Relaxed point defects in YTaO4 (P2/c)

Each is one defect in a periodic cell, named by the atoms that it adds and removes. Nearby atoms may have rearranged, and its site needn't be the most stable one. Unless it was free, the lattice is the bulk crystal's, which may come from another functional.

Th in place of one Ta atom (O96Ta23ThY24, charge -1), relaxed in r2SCAN:
144
Lattice="-6.3083 0 10.5438 -4.5188 10.9189 -5.2707 -4.5188 -10.9189 -5.2707" pbc="T T T"
O -7.986 -2.386 -7.97
O -8.085 2.919 -7.841
O -8.074 0.373 -7.371
Ta -6.978 -3.773 -6.604
Y -9.49 -1.277 -6.588
Ta -6.938 1.653 -6.576
O -5.89 -5.03 -5.804
O -10.863 0.443 -5.795
O -5.756 0.424 -5.753
O -5.777 5.905 -5.695
O -8.288 -3.061 -5.306
O -5.916 -7.848 -5.245
O -5.916 -2.389 -5.23
O -8.241 2.348 -5.246
O -5.887 3.068 -5.193
O -5.885 8.53 -5.232
O -8.415 4.984 -4.765
O -8.427 -0.461 -4.736
Ta -7.234 -7.137 -3.955
Y -9.783 -4.191 -3.952
Y -4.729 -4.158 -4.01
Y -9.783 1.267 -3.952
Y -4.677 1.267 -3.95
Y -4.64 -9.65 -3.932
Ta -7.238 -1.659 -3.942
Ta -7.226 3.787 -3.938
Y -4.669 6.748 -3.942
O -11.14 -0.461 -3.167
O -6.051 10.455 -3.158
O -6.054 -5.929 -3.141
O -6.05 -0.46 -3.135
O -6.063 5.005 -3.124
O -8.558 -2.393 -2.666
O -3.453 -2.42 -2.708
O -11.325 2.348 -2.658
O -3.448 3.07 -2.666
O -6.231 -8.566 -2.624
O -11.278 -3.061 -2.598
O -6.202 -3.072 -2.579
O -6.186 2.376 -2.579
O -8.554 3.062 -2.65
O -6.197 7.843 -2.598
O -3.473 -5.106 -2.245
O -8.698 -5.013 -2.121
O -8.703 0.444 -2.109
O -3.597 0.435 -2.109
O -8.714 5.9 -2.115
O -3.645 5.923 -2.112
Ta -7.539 -9.275 -1.328
Y -4.977 -6.78 -1.313
Ta -7.522 -3.807 -1.308
Ta -2.375 -3.843 -1.342
Y -10.076 -1.277 -1.315
Y -4.96 -1.309 -1.32
Ta -7.509 1.644 -1.304
Ta -2.414 1.65 -1.312
Ta -12.628 1.653 -1.327
Y -10.071 4.139 -1.319
Y -4.971 4.172 -1.312
Ta -7.526 7.111 -1.325
O -11.401 -4.995 -0.521
O -6.333 -5.018 -0.518
O -11.492 0.373 -0.532
O -6.334 0.423 -0.51
O -1.228 0.447 -0.515
O -6.349 5.906 -0.512
O -8.861 -8.543 -0.054
O -3.725 -3.126 -0.089
O -11.481 2.919 -0.062
O -8.846 7.846 -0.054
O -6.493 -7.857 0.017
O -8.851 -3.076 -0.036
O -8.816 2.353 -0.009
O -3.75 2.359 -0.034
O -6.473 3.056 0.046
O -6.49 8.526 0.033
O -11.58 -2.386 0.067
O -6.479 -2.414 0.068
O -8.984 -5.914 0.491
O -8.997 -0.464 0.526
O -3.893 -0.486 0.51
O -14.118 -0.447 0.518
O -8.993 4.99 0.508
O -3.916 4.985 0.531
Ta -7.821 -7.132 1.305
Y -10.378 -4.17 1.309
Y -5.264 -4.202 1.319
Ta -12.937 -1.66 1.32
Ta -7.832 -1.684 1.331
Ta -2.697 -1.684 1.307
Y -10.408 1.27 1.299
Y -5.264 1.254 1.319
Ta -7.814 3.782 1.322
Th -12.936 4.034 1.321
Ta -7.81 9.26 1.31
Y -10.318 6.76 1.378
O -11.769 -5.904 2.087
O -6.633 -5.934 2.133
O -6.636 -0.486 2.128
O -11.756 -0.447 2.122
O -6.613 4.985 2.107
O -11.511 5.245 2.363
O -9.16 -7.851 2.56
O -9.163 -2.389 2.599
O -4.05 -2.415 2.571
O -9.131 3.07 2.612
O -4.056 3.056 2.592
O -9.131 8.53 2.597
O -11.92 -3.069 2.677
O -6.805 -3.126 2.727
O -6.778 2.36 2.672
O -11.844 2.381 2.792
O -9.291 -10.495 3.121
O -9.27 -5.014 3.061
O -4.194 0.423 3.148
O -9.301 0.447 3.153
O -9.156 5.889 3.171
Y -10.737 -6.737 3.897
Y -5.557 4.172 3.95
Y -10.672 9.657 3.946
Ta -8.154 -3.843 3.981
Y -10.683 -1.262 3.965
Y -5.568 -1.309 3.958
Ta -8.114 1.65 3.95
Y -10.619 4.181 4.013
Ta -8.069 7.146 3.971
O -6.931 0.435 4.747
O -7.055 -5.105 4.882
O -9.511 -8.537 5.119
O -9.471 -3.006 5.188
O -9.437 2.372 5.249
O -9.436 7.85 5.234
O -7.075 -2.421 5.347
O -7.08 3.07 5.304
O -9.842 -5.672 5.546
O -4.479 -0.46 5.773
O -9.594 -0.433 5.801
O -9.587 5.015 5.824
Ta -8.418 -1.662 6.591
Y -5.852 1.267 6.588
Ta -8.418 3.769 6.591
O -7.242 -0.434 7.381
O -7.399 2.372 7.932
O -7.366 -3.007 7.994

Th in place of one Ta atom (O96Ta23ThY24, charge +1), relaxed in r2SCAN:
144
Lattice="-6.3083 0 10.5438 -4.5188 10.9189 -5.2707 -4.5188 -10.9189 -5.2707" pbc="T T T"
O -7.973 -2.379 -7.955
O -8.107 2.971 -7.926
O -8.111 0.42 -7.387
Ta -6.959 -3.772 -6.598
Y -9.497 -1.272 -6.592
Ta -6.961 1.658 -6.574
O -5.796 -5.002 -5.811
O -5.759 0.449 -5.791
O -10.865 0.453 -5.79
O -5.718 5.89 -5.815
O -8.275 -3.056 -5.304
O -8.265 2.384 -5.291
O -5.889 8.516 -5.251
O -5.917 -7.862 -5.243
O -5.909 -2.378 -5.215
O -5.895 3.059 -5.201
O -8.418 -0.438 -4.754
O -8.399 5.012 -4.783
Y -4.676 -9.651 -3.957
Ta -7.231 -7.125 -3.954
Y -9.784 -4.188 -3.952
Y -9.783 1.279 -3.953
Y -4.662 6.741 -3.963
Y -4.766 -4.117 -3.938
Ta -7.251 -1.648 -3.944
Y -4.683 1.262 -3.945
Ta -7.226 3.803 -3.949
O -11.148 -0.438 -3.15
O -6.047 5.018 -3.158
O -6.049 10.46 -3.169
O -6.085 -5.896 -3.124
O -6.055 -0.447 -3.149
O -8.563 -2.386 -2.664
O -3.442 -2.409 -2.669
O -8.556 3.079 -2.67
O -3.445 3.056 -2.668
O -6.214 -8.544 -2.605
O -11.292 -3.057 -2.6
O -6.207 -3.051 -2.563
O -11.301 2.384 -2.614
O -6.189 2.391 -2.588
O -6.185 7.845 -2.611
O -3.424 -5.102 -2.263
O -8.716 -5.004 -2.108
O -3.602 0.432 -2.118
O -8.701 0.453 -2.115
O -8.706 5.913 -2.122
O -3.613 5.924 -2.116
Ta -7.538 -9.262 -1.321
Y -5.004 -6.743 -1.308
Ta -7.542 -3.798 -1.298
Ta -2.383 -3.811 -1.33
Y -10.07 -1.272 -1.312
Y -4.976 -1.288 -1.313
Ta -2.432 1.645 -1.311
Ta -12.606 1.658 -1.331
Ta -7.51 1.657 -1.313
Y -10.045 4.176 -1.326
Y -4.969 4.179 -1.319
Ta -7.506 7.121 -1.335
O -11.436 -4.995 -0.517
O -6.342 -5.005 -0.512
O -11.456 0.42 -0.518
O -6.34 0.44 -0.513
O -1.228 0.442 -0.531
O -6.332 5.915 -0.527
O -3.739 -3.11 -0.072
O -8.841 7.867 -0.071
O -8.859 -8.528 -0.046
O -6.492 -7.839 0.036
O -8.863 -3.074 -0.023
O -8.834 2.374 -0.029
O -3.756 2.368 -0.037
O -11.461 2.971 0.021
O -6.484 3.07 0.043
O -6.485 8.532 0.031
O -11.595 -2.379 0.05
O -6.492 -2.397 0.067
O -9.001 -5.9 0.523
O -8.999 -0.459 0.535
O -3.889 -0.469 0.508
O -14.115 -0.436 0.516
O -8.963 5.023 0.49
O -3.899 5 0.519
Ta -7.822 -7.116 1.315
Y -10.387 -4.178 1.329
Y -5.265 -4.185 1.319
Ta -12.938 -1.652 1.32
Ta -7.826 -1.675 1.337
Ta -2.703 -1.675 1.3
Y -10.373 1.267 1.322
Y -5.265 1.267 1.318
Ta -7.818 3.793 1.32
Th -12.938 4.065 1.319
Y -10.282 6.802 1.304
Ta -7.797 9.271 1.311
O -11.772 -5.911 2.082
O -6.649 -5.907 2.149
O -6.64 -0.469 2.129
O -11.76 -0.436 2.123
O -6.632 5 2.118
O -11.321 4.994 2.156
O -9.153 -7.86 2.566
O -9.159 -2.403 2.617
O -4.037 -2.397 2.571
O -9.131 3.056 2.609
O -4.045 3.07 2.594
O -9.139 8.541 2.582
O -11.914 -3.056 2.678
O -6.791 -3.11 2.71
O -6.773 2.368 2.674
O -11.915 2.434 2.752
O -4.189 0.439 3.149
O -9.29 -10.47 3.158
O -9.33 -5.028 3.181
O -9.302 0.442 3.168
O -9.253 5.918 3.177
Y -10.767 -6.798 3.852
Ta -8.097 1.645 3.947
Ta -8.147 -3.811 3.967
Y -10.689 -1.278 3.957
Y -5.553 -1.287 3.95
Y -5.56 4.18 3.955
Ta -8.09 7.146 3.965
Y -10.668 9.642 3.953
Y -10.589 4.121 4.059
O -6.927 0.432 4.755
O -7.105 -5.102 4.901
O -9.441 -8.483 5.157
O -9.467 -3.099 5.247
O -9.443 2.368 5.243
O -9.443 7.863 5.233
O -7.088 -2.409 5.307
O -7.084 3.056 5.304
O -10.033 -5.921 5.752
O -9.605 -0.472 5.796
O -4.474 -0.447 5.787
O -9.584 5.008 5.829
Ta -8.419 -1.682 6.59
Y -5.846 1.262 6.582
Ta -8.418 3.758 6.59
O -7.232 -0.472 7.385
O -7.371 -3.1 7.933
O -7.394 2.368 7.938

Th in place of one Ta atom (O96Ta23ThY24, atomic moments summing to 0.9 μB), relaxed in r2SCAN:
144
Lattice="-6.3083 0 10.5438 -4.5188 10.9189 -5.2707 -4.5188 -10.9189 -5.2707" pbc="T T T"
O -7.983 -2.382 -7.968
O -8.095 2.94 -7.875
O -8.089 0.39 -7.378
Ta -6.975 -3.77 -6.603
Y -9.493 -1.274 -6.592
Ta -6.95 1.654 -6.577
O -5.853 -5.013 -5.812
O -10.864 0.449 -5.793
O -5.759 0.435 -5.77
O -5.742 5.9 -5.769
O -8.285 -3.056 -5.305
O -8.25 2.363 -5.264
O -5.916 -7.855 -5.244
O -5.914 -2.383 -5.219
O -5.889 3.063 -5.195
O -5.891 8.524 -5.245
O -8.406 4.998 -4.777
O -8.426 -0.449 -4.744
Ta -7.234 -7.132 -3.955
Y -9.783 -4.19 -3.952
Y -4.76 -4.134 -3.974
Y -9.783 1.273 -3.952
Y -4.666 6.747 -3.958
Y -4.657 -9.651 -3.941
Ta -7.247 -1.651 -3.941
Y -4.682 1.263 -3.948
Ta -7.226 3.794 -3.944
O -11.141 -0.449 -3.16
O -6.051 10.459 -3.164
O -6.064 -5.914 -3.139
O -6.055 -0.452 -3.139
O -6.056 5.014 -3.146
O -8.561 -2.389 -2.663
O -3.446 -2.412 -2.684
O -8.555 3.071 -2.659
O -3.446 3.062 -2.666
O -6.227 -8.556 -2.618
O -11.282 -3.056 -2.6
O -6.204 -3.061 -2.567
O -11.316 2.363 -2.639
O -6.187 2.386 -2.583
O -6.192 7.844 -2.607
O -3.456 -5.101 -2.257
O -8.704 -5.009 -2.115
O -8.701 0.449 -2.111
O -3.601 0.433 -2.114
O -8.71 5.906 -2.118
O -3.636 5.927 -2.118
Ta -7.538 -9.267 -1.326
Y -4.988 -6.765 -1.313
Ta -7.532 -3.803 -1.301
Ta -2.388 -3.825 -1.338
Y -10.073 -1.274 -1.312
Y -4.971 -1.297 -1.314
Ta -2.424 1.645 -1.311
Ta -12.616 1.654 -1.327
Ta -7.509 1.651 -1.308
Y -10.059 4.154 -1.321
Y -4.971 4.178 -1.318
Ta -7.516 7.116 -1.333
O -11.411 -4.992 -0.516
O -6.337 -5.013 -0.515
O -11.477 0.39 -0.526
O -6.337 0.432 -0.51
O -1.228 0.443 -0.523
O -6.342 5.91 -0.519
O -8.861 -8.533 -0.051
O -3.735 -3.118 -0.08
O -8.844 7.857 -0.066
O -6.492 -7.847 0.026
O -8.856 -3.074 -0.026
O -8.82 2.362 -0.016
O -3.751 2.363 -0.034
O -11.47 2.94 -0.029
O -6.475 3.065 0.045
O -6.487 8.53 0.03
O -11.584 -2.382 0.064
O -6.485 -2.405 0.069
O -8.992 -5.905 0.512
O -8.996 -0.46 0.53
O -3.891 -0.476 0.508
O -14.117 -0.44 0.515
O -8.985 5.004 0.506
O -3.908 4.992 0.525
Ta -7.821 -7.125 1.311
Y -10.381 -4.172 1.325
Y -5.264 -4.195 1.319
Ta -12.937 -1.654 1.32
Ta -7.829 -1.678 1.335
Ta -2.7 -1.678 1.303
Y -10.391 1.267 1.308
Y -5.264 1.262 1.319
Ta -7.814 3.787 1.321
Th -12.937 4.041 1.32
Y -10.288 6.785 1.341
Ta -7.801 9.267 1.308
O -11.77 -5.91 2.082
O -6.642 -5.921 2.144
O -6.638 -0.476 2.129
O -11.757 -0.44 2.125
O -6.621 4.992 2.113
O -11.438 5.15 2.293
O -9.158 -7.857 2.562
O -9.157 -2.395 2.612
O -4.043 -2.405 2.569
O -9.132 3.063 2.611
O -4.054 3.064 2.592
O -9.133 8.535 2.586
O -11.917 -3.059 2.68
O -6.794 -3.118 2.718
O -6.777 2.363 2.671
O -11.874 2.407 2.772
O -9.288 -10.484 3.137
O -9.306 -5.019 3.136
O -4.191 0.432 3.147
O -9.301 0.443 3.161
O -9.193 5.906 3.178
Y -10.761 -6.777 3.866
Ta -8.104 1.645 3.948
Y -10.668 9.648 3.949
Ta -8.141 -3.825 3.976
Y -10.688 -1.27 3.962
Y -5.558 -1.297 3.952
Y -10.594 4.143 4.045
Y -5.558 4.178 3.955
Ta -8.073 7.148 3.97
O -6.927 0.433 4.751
O -7.073 -5.101 4.895
O -9.481 -8.512 5.139
O -9.469 -3.06 5.221
O -9.439 2.367 5.246
O -9.438 7.859 5.231
O -7.082 -2.412 5.321
O -7.082 3.062 5.303
O -9.919 -5.769 5.618
O -9.599 -0.456 5.798
O -4.474 -0.453 5.777
O -9.585 5.009 5.829
Ta -8.418 -1.675 6.591
Y -5.846 1.263 6.586
Ta -8.418 3.759 6.59
O -7.237 -0.456 7.382
O -7.398 2.367 7.935
O -7.368 -3.06 7.961
